Relaxed structures from a DFT study of interstitial H at the 90° Shockley partial in Si (Fd-3m)

They can include metastable forms and reference structures, such as a clean host or a free molecule. Learned potentials proposed many of the starting structures, and made any amorphous part.

The defect in the dipole's cell (HSi576, charge +1), relaxed in r2SCAN:
577
Lattice="18.8602 -18.9094 0.0129 21.0645 18.9094 -0.0214 0 0 15.3992" pbc="T T T"
Si 19.654 -16.151 0.015
Si 21.839 -15.347 0.018
Si 21.744 -12.99 0.013
Si 17.311 -12.193 0.014
Si 23.928 -12.161 0.012
Si 10.549 -9.856 0.014
Si 17.27 -9.829 0.01
Si 23.901 -9.82 0.008
Si 19.494 -9.049 0.01
Si 19.519 -6.689 0.011
Si 26.126 -6.701 0
Si 8.259 -5.882 0.009
Si 15.071 -5.894 0.004
Si 21.746 -5.903 0.007
Si 28.34 -5.937 0.022
Si 28.38 -3.593 0.029
Si 15.166 -3.528 0.004
Si 21.844 -3.545 0.007
Si 3.682 -2.758 0.019
Si 17.44 -2.755 0.004
Si 24.078 -2.759 -0.002
Si 17.735 -0.406 0.013
Si 1.088 0.395 0.028
Si 19.972 0.398 -0.006
Si 20.252 2.748 0.006
Si 7.343 2.79 0.001
Si 13.744 2.895 0.017
Si 22.5 3.545 0.004
Si 15.952 3.606 0.007
Si 29.354 5.845 0.022
Si 16.015 5.941 0.01
Si 22.612 5.903 0.004
Si 18.225 6.712 0.003
Si 24.856 6.68 0.005
Si 24.89 9.046 0.003
Si 11.644 9.061 -0.009
Si 18.247 9.058 0.005
Si 13.849 9.826 0.026
Si 20.455 9.849 -0.001
Si 27.125 9.83 0.013
Si 20.422 12.204 -0.004
Si 27.102 12.206 0.001
Si 16.02 12.943 -0.009
Si 22.631 12.994 -0.005
Si 22.539 15.352 -0.008
Si 18.108 16.128 -0.011
Si 3.353 -0.399 0.08
Si 7.631 0.427 0.071
Si 13.826 12.159 0.059
Si 30.594 -2.854 0.161
Si 13.348 0.613 0.263
Si 31.13 -0.604 0.659
Si 11.135 0.616 1.255
Si 33.334 -0.595 1.668
Si 11.719 -3.423 1.806
Si 10.58 2.867 1.76
Si 16.351 -16.15 1.941
Si 18.547 -15.343 1.944
Si 18.432 -12.987 1.938
Si 25.028 -12.96 1.923
Si 13.94 -12.226 1.937
Si 20.638 -12.197 1.937
Si 13.907 -9.838 1.929
Si 20.599 -9.843 1.933
Si 27.188 -9.82 1.907
Si 16.147 -9.051 1.939
Si 29.406 -9.097 1.927
Si 9.429 -9.039 1.942
Si 22.806 -9.047 1.934
Si 29.401 -6.777 1.934
Si 16.17 -6.677 1.941
Si 22.827 -6.7 1.932
Si 9.435 -6.634 1.93
Si 18.417 -5.904 1.937
Si 25.041 -5.925 1.926
Si 11.687 -5.822 1.869
Si 25.115 -3.578 1.927
Si 4.835 -3.535 1.949
Si 18.516 -3.541 1.94
Si 33.747 -2.89 1.931
Si 20.766 -2.752 1.931
Si 14.056 -2.7 1.908
Si 27.536 -0.482 1.878
Si 21.038 -0.4 1.913
Si 23.309 0.387 1.864
Si 37.72 0.399 1.914
Si 23.604 2.737 1.918
Si 4.082 2.76 1.934
Si 16.964 2.756 1.937
Si 19.189 3.547 1.933
Si 25.894 3.493 1.913
Si 33.111 3.532 1.914
Si 6.232 3.608 1.905
Si 12.713 3.73 1.921
Si 19.295 5.902 1.929
Si 25.979 5.869 1.921
Si 32.746 5.882 1.918
Si 12.736 6.037 1.931
Si 14.95 6.739 1.935
Si 21.518 6.698 1.928
Si 8.345 6.767 1.862
Si 28.264 9.035 1.938
Si 14.954 9.067 1.946
Si 21.554 9.058 1.927
Si 17.152 9.848 1.93
Si 23.778 9.846 1.926
Si 17.117 12.192 1.928
Si 23.755 12.211 1.924
Si 19.31 12.987 1.923
Si 25.978 13.009 1.926
Si 19.215 15.337 1.915
Si 21.4 16.141 1.916
Si 21.091 18.499 1.926
Si 31.593 -6.011 2.022
Si 27.33 -2.829 1.957
Si 7.058 -2.706 1.956
Si 14.528 -0.372 2.009
Si 4.483 0.413 2.001
Si 16.745 0.402 1.961
Si 29.963 2.542 2.037
H 31.62 2.766 1.958
Si 28.239 6.636 1.96
Si 31.574 -3.685 2.093
Si 6.795 -0.34 2.107
Si 29.728 0.231 2.331
Si 11.234 -0.341 3.462
Si 34.268 0.328 3.681
Si 9.471 3.683 3.695
Si 26.09 -9.074 3.84
Si 12.78 -9.027 3.848
Si 12.793 -6.627 3.825
Si 10.659 -2.648 3.753
Si 24.275 -0.412 3.828
Si 36.58 -0.42 3.785
Si 1.109 0.403 3.847
Si 26.493 0.354 3.786
Si 13.685 2.783 3.827
Si 22.514 3.541 3.846
Si 22.624 5.905 3.848
Si 9.452 6.007 3.764
Si 24.87 6.685 3.845
Si 24.908 9.061 3.846
Si 20.414 12.194 3.849
Si 27.146 12.254 3.847
Si 22.62 12.984 3.846
Si 22.521 15.34 3.841
Si 18.112 16.142 3.839
Si 19.66 -16.147 3.871
Si 21.843 -15.342 3.871
Si 15.083 -13.001 3.866
Si 21.74 -12.992 3.863
Si 17.305 -12.206 3.863
Si 23.931 -12.195 3.858
Si 10.548 -9.863 3.863
Si 23.891 -9.853 3.856
Si 17.27 -9.842 3.86
Si 19.494 -9.058 3.859
Si 19.521 -6.699 3.857
Si 26.09 -6.748 3.851
Si 28.306 -6.049 3.856
Si 15.055 -5.867 3.864
Si 21.744 -5.907 3.857
Si 8.322 -5.803 3.864
Si 28.322 -3.744 3.869
Si 21.841 -3.553 3.853
Si 34.818 -3.609 3.88
Si 15.126 -3.491 3.87
Si 8.311 -3.388 3.854
Si 3.657 -2.767 3.865
Si 24.066 -2.767 3.851
Si 17.419 -2.742 3.867
Si 3.34 -0.407 3.87
Si 17.719 -0.393 3.922
Si 13.43 0.426 3.901
Si 19.99 0.397 3.873
Si 20.265 2.748 3.855
Si 26.934 2.688 3.887
Si 34.068 2.695 3.884
Si 7.298 2.892 3.857
Si 36.275 3.545 3.85
Si 15.901 3.555 3.857
Si 29.349 5.838 3.914
Si 15.992 5.906 3.859
Si 31.609 6.641 3.868
Si 18.207 6.69 3.853
Si 11.644 6.773 3.852
Si 18.236 9.04 3.851
Si 11.639 9.092 3.859
Si 13.856 9.816 3.878
Si 20.444 9.838 3.852
Si 27.147 9.862 3.856
Si 13.841 12.139 3.911
Si 16.019 12.957 3.862
Si 30.458 -2.885 4.031
Si 29.26 3.444 4.049
Si 7.705 0.602 4.123
Si 29.885 -0.644 4.557
Si 9.909 0.607 5.124
Si 27.674 -0.629 5.535
Si 10.447 2.851 5.627
Si 11.709 -3.433 5.739
Si 33.416 -0.432 5.714
Si 37.706 0.393 5.708
Si 8.359 6.747 5.714
Si 21.11 18.507 5.744
Si 16.332 -16.157 5.804
Si 18.533 -15.353 5.798
Si 18.423 -12.995 5.793
Si 25.026 -12.945 5.796
Si 13.949 -12.2 5.787
Si 20.631 -12.206 5.79
Si 20.591 -9.851 5.787
Si 13.919 -9.826 5.771
Si 27.195 -9.831 5.76
Si 22.798 -9.061 5.781
Si 29.401 -9.069 5.795
Si 9.428 -9.044 5.791
Si 16.155 -9.045 5.782
Si 16.181 -6.678 5.779
Si 22.814 -6.716 5.783
Si 29.397 -6.747 5.804
Si 9.434 -6.643 5.785
Si 31.602 -6.007 5.845
Si 18.425 -5.905 5.782
Si 25.025 -5.95 5.777
Si 11.681 -5.83 5.764
Si 4.819 -3.552 5.78
Si 25.079 -3.616 5.78
Si 18.528 -3.546 5.78
Si 27.288 -2.911 5.774
Si 20.777 -2.753 5.781
Si 33.703 -2.796 5.783
Si 7.028 -2.709 5.771
Si 14.016 -2.694 5.818
Si 21.054 -0.403 5.792
Si 4.321 0.407 5.822
Si 16.586 0.408 5.846
Si 23.291 0.4 5.777
Si 4.086 2.771 5.784
Si 16.951 2.75 5.785
Si 23.58 2.75 5.785
Si 19.185 3.54 5.777
Si 25.848 3.529 5.796
Si 32.86 3.519 5.79
Si 6.241 3.629 5.801
Si 12.659 3.584 5.754
Si 12.704 5.929 5.762
Si 19.293 5.899 5.777
Si 25.968 5.895 5.78
Si 32.792 5.889 5.781
Si 14.915 6.696 5.784
Si 21.52 6.689 5.774
Si 28.224 6.67 5.815
Si 14.937 9.036 5.799
Si 21.554 9.049 5.774
Si 28.256 9.055 5.788
Si 17.143 9.818 5.776
Si 23.779 9.834 5.773
Si 17.12 12.16 5.773
Si 23.75 12.199 5.769
Si 19.306 12.987 5.772
Si 25.971 12.993 5.771
Si 19.218 15.344 5.767
Si 21.406 16.144 5.767
Si 31.579 -3.685 5.902
Si 6.529 -0.375 5.883
Si 14.264 -0.333 5.947
Si 30.642 2.669 5.898
Si 31.229 0.363 6.174
Si 9.815 -0.373 7.309
Si 26.764 0.328 7.545
Si 10.408 -2.681 7.596
Si 24.443 -0.413 7.642
Si 34.519 0.37 7.602
Si 9.468 3.675 7.587
Si 9.444 5.997 7.641
Si 19.655 -16.15 7.723
Si 21.84 -15.347 7.721
Si 15.079 -12.994 7.716
Si 21.745 -12.99 7.714
Si 17.3 -12.199 7.717
Si 23.928 -12.161 7.712
Si 10.551 -9.861 7.716
Si 17.266 -9.834 7.713
Si 23.901 -9.82 7.709
Si 19.491 -9.051 7.711
Si 12.787 -9.05 7.698
Si 26.109 -9.04 7.686
Si 12.815 -6.664 7.675
Si 19.519 -6.691 7.712
Si 26.127 -6.701 7.701
Si 8.259 -5.882 7.71
Si 15.07 -5.894 7.705
Si 21.747 -5.903 7.709
Si 28.34 -5.937 7.724
Si 28.382 -3.592 7.733
Si 34.807 -3.633 7.685
Si 8.185 -3.509 7.698
Si 15.166 -3.529 7.704
Si 21.848 -3.544 7.71
Si 3.681 -2.758 7.72
Si 17.439 -2.755 7.705
Si 24.082 -2.756 7.702
Si 17.734 -0.406 7.713
Si 36.728 -0.412 7.663
Si 1.087 0.396 7.731
Si 19.971 0.398 7.696
Si 20.251 2.748 7.708
Si 27.02 2.689 7.667
Si 34.022 2.705 7.714
Si 7.345 2.79 7.701
Si 13.743 2.895 7.716
Si 29.33 3.434 7.749
Si 22.499 3.545 7.71
Si 15.951 3.607 7.706
Si 36.232 3.552 7.704
Si 29.363 5.831 7.721
Si 16.014 5.942 7.709
Si 22.614 5.903 7.704
Si 31.609 6.648 7.702
Si 11.648 6.739 7.683
Si 18.224 6.712 7.703
Si 24.859 6.679 7.708
Si 24.891 9.046 7.703
Si 11.645 9.06 7.691
Si 18.247 9.059 7.705
Si 13.849 9.824 7.726
Si 20.454 9.85 7.698
Si 27.126 9.83 7.715
Si 20.422 12.205 7.696
Si 27.103 12.205 7.701
Si 16.02 12.941 7.689
Si 22.63 12.994 7.695
Si 22.538 15.353 7.693
Si 18.104 16.133 7.689
Si 3.352 -0.399 7.781
Si 7.632 0.427 7.771
Si 13.827 12.156 7.76
Si 30.595 -2.858 7.858
Si 13.348 0.613 7.962
Si 31.134 -0.614 8.362
Si 11.135 0.616 8.954
Si 33.339 -0.607 9.361
Si 11.719 -3.423 9.505
Si 10.58 2.867 9.46
Si 16.33 -16.146 9.64
Si 18.531 -15.343 9.643
Si 18.43 -12.987 9.638
Si 25.029 -12.96 9.622
Si 13.901 -12.252 9.637
Si 20.636 -12.196 9.636
Si 13.896 -9.86 9.629
Si 20.601 -9.841 9.633
Si 27.189 -9.821 9.607
Si 16.135 -9.06 9.639
Si 29.406 -9.098 9.626
Si 9.43 -9.039 9.642
Si 22.808 -9.042 9.634
Si 29.401 -6.779 9.634
Si 16.167 -6.684 9.641
Si 22.834 -6.692 9.632
Si 9.435 -6.635 9.63
Si 18.414 -5.906 9.637
Si 25.05 -5.912 9.626
Si 11.687 -5.822 9.569
Si 25.137 -3.56 9.628
Si 4.835 -3.535 9.648
Si 18.515 -3.543 9.64
Si 33.747 -2.897 9.629
Si 20.766 -2.752 9.631
Si 14.055 -2.7 9.608
Si 21.04 -0.401 9.614
Si 27.607 -0.433 9.585
Si 23.311 0.389 9.564
Si 37.711 0.402 9.614
Si 23.616 2.738 9.618
Si 4.087 2.76 9.633
Si 16.961 2.756 9.636
Si 32.734 3.388 9.627
Si 19.185 3.548 9.633
Si 25.911 3.49 9.615
Si 6.235 3.608 9.604
Si 12.713 3.73 9.621
Si 32.725 5.803 9.619
Si 19.294 5.903 9.629
Si 25.987 5.867 9.621
Si 12.736 6.037 9.631
Si 14.95 6.739 9.635
Si 21.518 6.699 9.628
Si 8.346 6.766 9.562
Si 28.267 9.03 9.637
Si 14.954 9.067 9.647
Si 21.553 9.059 9.626
Si 17.152 9.849 9.63
Si 23.778 9.847 9.625
Si 17.116 12.192 9.628
Si 23.755 12.211 9.623
Si 19.309 12.988 9.622
Si 25.978 13.009 9.626
Si 19.211 15.338 9.614
Si 21.397 16.142 9.615
Si 21.083 18.501 9.626
Si 31.593 -6.013 9.722
Si 27.354 -2.79 9.658
Si 7.058 -2.706 9.656
Si 14.527 -0.372 9.709
Si 4.484 0.413 9.7
Si 16.743 0.402 9.661
Si 30.385 2.643 9.731
Si 28.248 6.63 9.659
Si 31.574 -3.688 9.791
Si 6.796 -0.34 9.807
Si 29.805 0.338 10.02
Si 11.233 -0.342 11.161
Si 34.253 0.335 11.377
Si 9.472 3.683 11.395
Si 26.092 -9.071 11.539
Si 12.778 -9.028 11.545
Si 26.093 -6.744 11.55
Si 12.792 -6.629 11.524
Si 24.071 -2.762 11.547
Si 10.658 -2.648 11.453
Si 24.288 -0.408 11.523
Si 36.567 -0.419 11.483
Si 1.107 0.403 11.544
Si 26.506 0.367 11.474
Si 33.991 2.702 11.522
Si 13.684 2.783 11.527
Si 22.512 3.541 11.538
Si 36.217 3.535 11.533
Si 22.625 5.905 11.546
Si 9.453 6.007 11.464
Si 31.608 6.638 11.549
Si 24.872 6.685 11.541
Si 24.908 9.061 11.544
Si 20.413 12.194 11.547
Si 27.146 12.253 11.546
Si 22.62 12.984 11.546
Si 22.52 15.34 11.54
Si 18.108 16.144 11.538
Si 19.663 -16.147 11.561
Si 21.845 -15.341 11.567
Si 15.072 -13.009 11.555
Si 21.741 -12.991 11.56
Si 17.295 -12.211 11.559
Si 23.932 -12.194 11.556
Si 10.549 -9.867 11.561
Si 23.893 -9.851 11.555
Si 17.266 -9.846 11.557
Si 19.491 -9.059 11.557
Si 19.521 -6.7 11.556
Si 28.308 -6.044 11.554
Si 15.054 -5.868 11.563
Si 21.745 -5.905 11.555
Si 8.322 -5.803 11.563
Si 28.328 -3.737 11.563
Si 21.845 -3.551 11.551
Si 34.816 -3.61 11.58
Si 15.125 -3.491 11.569
Si 8.311 -3.388 11.554
Si 3.656 -2.768 11.564
Si 17.418 -2.742 11.566
Si 3.339 -0.407 11.569
Si 17.718 -0.393 11.621
Si 13.429 0.426 11.601
Si 19.988 0.397 11.57
Si 20.263 2.748 11.552
Si 26.981 2.694 11.575
Si 7.3 2.892 11.556
Si 15.899 3.555 11.557
Si 29.357 5.823 11.614
Si 15.992 5.907 11.559
Si 18.206 6.69 11.552
Si 11.644 6.772 11.552
Si 18.236 9.04 11.551
Si 11.64 9.091 11.559
Si 13.856 9.817 11.579
Si 20.444 9.839 11.551
Si 27.148 9.861 11.553
Si 13.84 12.14 11.611
Si 16.018 12.956 11.563
Si 30.462 -2.873 11.725
Si 29.32 3.425 11.676
Si 7.706 0.602 11.823
Si 29.901 -0.624 12.227
Si 9.909 0.607 12.824
Si 27.687 -0.622 13.218
Si 10.447 2.851 13.328
Si 11.709 -3.433 13.438
Si 33.413 -0.431 13.413
Si 37.704 0.391 13.401
Si 8.36 6.747 13.414
Si 21.109 18.507 13.441
Si 16.335 -16.157 13.465
Si 18.535 -15.352 13.484
Si 18.424 -12.995 13.485
Si 25.027 -12.945 13.495
Si 13.949 -12.2 13.478
Si 20.631 -12.205 13.486
Si 20.591 -9.85 13.485
Si 13.919 -9.825 13.468
Si 27.196 -9.83 13.459
Si 22.799 -9.06 13.479
Si 29.401 -9.068 13.494
Si 9.428 -9.044 13.486
Si 16.155 -9.044 13.479
Si 16.181 -6.678 13.477
Si 22.816 -6.715 13.481
Si 29.397 -6.746 13.501
Si 9.434 -6.643 13.485
Si 31.6 -6.001 13.545
Si 18.425 -5.905 13.48
Si 25.027 -5.947 13.475
Si 11.681 -5.83 13.462
Si 4.819 -3.552 13.479
Si 25.084 -3.612 13.477
Si 18.528 -3.546 13.478
Si 27.293 -2.903 13.467
Si 20.777 -2.753 13.477
Si 33.702 -2.795 13.485
Si 7.028 -2.709 13.47
Si 14.016 -2.694 13.517
Si 21.054 -0.403 13.488
Si 4.321 0.407 13.52
Si 16.585 0.408 13.545
Si 23.291 0.401 13.467
Si 4.086 2.771 13.481
Si 16.951 2.75 13.484
Si 23.579 2.75 13.474
Si 19.185 3.54 13.475
Si 25.846 3.529 13.462
Si 32.86 3.519 13.475
Si 6.241 3.63 13.5
Si 12.659 3.584 13.454
Si 12.704 5.929 13.462
Si 19.293 5.899 13.476
Si 25.966 5.895 13.478
Si 32.793 5.889 13.466
Si 14.915 6.696 13.485
Si 21.52 6.689 13.472
Si 28.223 6.67 13.503
Si 14.937 9.036 13.5
Si 21.554 9.049 13.473
Si 28.256 9.054 13.485
Si 17.143 9.818 13.477
Si 23.779 9.834 13.471
Si 17.12 12.16 13.473
Si 23.75 12.199 13.467
Si 19.306 12.986 13.471
Si 25.971 12.993 13.469
Si 19.218 15.343 13.464
Si 21.406 16.144 13.466
Si 31.576 -3.677 13.599
Si 6.529 -0.375 13.582
Si 14.263 -0.333 13.646
Si 30.64 2.67 13.582
Si 31.224 0.365 13.871
Si 9.815 -0.373 15.009
Si 26.755 0.319 15.227
Si 10.408 -2.681 15.296
Si 24.433 -0.416 15.336
Si 34.529 0.355 15.302
Si 26.971 2.684 15.35
Si 34.106 2.7 15.342
Si 9.467 3.675 15.287
Si 9.444 5.998 15.341
Si 15.091 -12.983 15.404
Si 12.788 -9.048 15.394
Si 26.109 -9.04 15.385
Si 12.814 -6.663 15.373
Si 34.808 -3.63 15.386
Si 8.185 -3.509 15.398
Si 36.739 -0.418 15.362
Si 29.266 3.45 15.38
Si 36.298 3.565 15.385
Si 11.648 6.739 15.382
Si 31.609 6.651 15.381
